Relaxed surfaces of ZrTeO4 (P21/c)

Miller indices refer to the conventional cell with roughly a = 8.3 Å, b = 5.0 Å, c = 7.6 Å, beta = 90.3°. A slab's termination, or an adsorbate's site, needn't be the most stable one. Unless it was free, the lattice is the bulk crystal's, which may come from another functional.

A (100) slab (32 O, 8 Te and 8 Zr atoms), relaxed in r2SCAN+rVV10:
48
Lattice="4.9535 0 0 0 7.5623 0 0 0 29.121" pbc="T T F"
Te 3.692 0.711 7.527
Te 3.738 4.492 7.527
O 2.525 2.142 7.817
O 0.11 3.19 7.8
O 4.905 5.924 7.817
O 2.367 6.972 7.8
O 4.665 0.62 9.176
O 2.765 4.401 9.176
Zr 1.209 2.835 9.539
Zr 1.268 6.617 9.539
O 1.965 1.047 10.187
O 0.512 4.829 10.187
O 4.431 2.68 10.65
O 2.999 6.461 10.65
Zr 3.689 0.89 11.293
Zr 3.741 4.671 11.293
O 2.166 3.131 11.633
O 0.311 6.912 11.633
O 0.037 1.606 13.018
O 2.44 5.387 13.018
O 2.596 0.537 13.065
O 4.834 4.318 13.065
Te 1.235 3.013 13.316
Te 1.242 6.794 13.316
Te 3.712 0.686 15.805
Te 3.719 4.468 15.805
O 2.514 2.094 16.103
O 0.119 3.163 16.056
O 4.916 5.875 16.103
O 2.357 6.944 16.056
O 4.642 0.569 17.488
O 2.788 4.35 17.488
Zr 1.212 2.81 17.828
Zr 1.265 6.591 17.828
O 1.954 1.02 18.471
O 0.523 4.801 18.471
O 4.441 2.652 18.934
O 2.989 6.433 18.934
Zr 3.686 0.864 19.582
Zr 3.744 4.645 19.582
O 2.188 3.079 19.945
O 0.288 6.861 19.945
O 2.587 0.509 21.321
O 0.049 1.557 21.304
O 4.844 4.29 21.321
O 2.428 5.338 21.304
Te 1.216 2.989 21.594
Te 1.261 6.77 21.594

A (100) slab (48 O, 12 Te and 12 Zr atoms), relaxed in r2SCAN+rVV10 with the first 24 atoms held:
72
Lattice="4.9535 0 0 0 7.5623 0 0 0 37.4476" pbc="T T F"
Te 3.709 0.691 15.827
Te 3.722 4.472 15.827
O 2.513 2.099 16.125
O 0.119 3.168 16.079
O 4.917 5.881 16.125
O 2.358 6.949 16.079
O 4.645 0.573 17.506
O 2.785 4.354 17.506
Zr 1.214 2.811 17.85
Zr 1.263 6.592 17.85
O 1.962 1.022 18.493
O 0.515 4.803 18.493
O 4.439 2.65 18.955
O 2.991 6.432 18.955
Zr 3.69 0.862 19.598
Zr 3.74 4.643 19.598
O 2.168 3.099 19.942
O 0.308 6.88 19.942
O 0.037 1.573 21.323
O 2.44 5.354 21.323
O 2.595 0.505 21.369
O 4.835 4.286 21.369
Te 1.232 2.981 21.621
Te 1.245 6.763 21.621
Te 3.692 0.711 7.527
Te 3.738 4.492 7.527
O 2.525 2.142 7.817
O 0.11 3.19 7.8
O 4.905 5.924 7.817
O 2.367 6.972 7.8
O 4.665 0.62 9.176
O 2.765 4.401 9.176
Zr 1.209 2.835 9.539
Zr 1.268 6.617 9.539
O 1.965 1.047 10.187
O 0.512 4.829 10.187
O 4.431 2.68 10.65
O 2.999 6.461 10.65
Zr 3.689 0.89 11.293
Zr 3.741 4.671 11.293
O 2.166 3.131 11.633
O 0.311 6.912 11.633
O 0.037 1.606 13.018
O 2.44 5.387 13.018
O 2.596 0.537 13.065
O 4.834 4.318 13.065
Te 1.235 3.013 13.316
Te 1.242 6.794 13.316
Te 3.712 0.659 24.131
Te 3.719 4.44 24.131
O 2.514 2.067 24.43
O 0.119 3.136 24.383
O 4.916 5.848 24.43
O 2.357 6.917 24.383
O 4.642 0.541 25.814
O 2.788 4.323 25.814
Zr 1.212 2.783 26.154
Zr 1.265 6.564 26.154
O 1.954 0.993 26.798
O 0.523 4.774 26.798
O 4.441 2.625 27.261
O 2.989 6.406 27.261
Zr 3.686 0.837 27.908
Zr 3.744 4.618 27.908
O 2.188 3.052 28.271
O 0.288 6.833 28.271
O 2.587 0.482 29.648
O 0.049 1.53 29.63
O 4.844 4.263 29.648
O 2.428 5.311 29.63
Te 1.216 2.962 29.92
Te 1.261 6.743 29.92
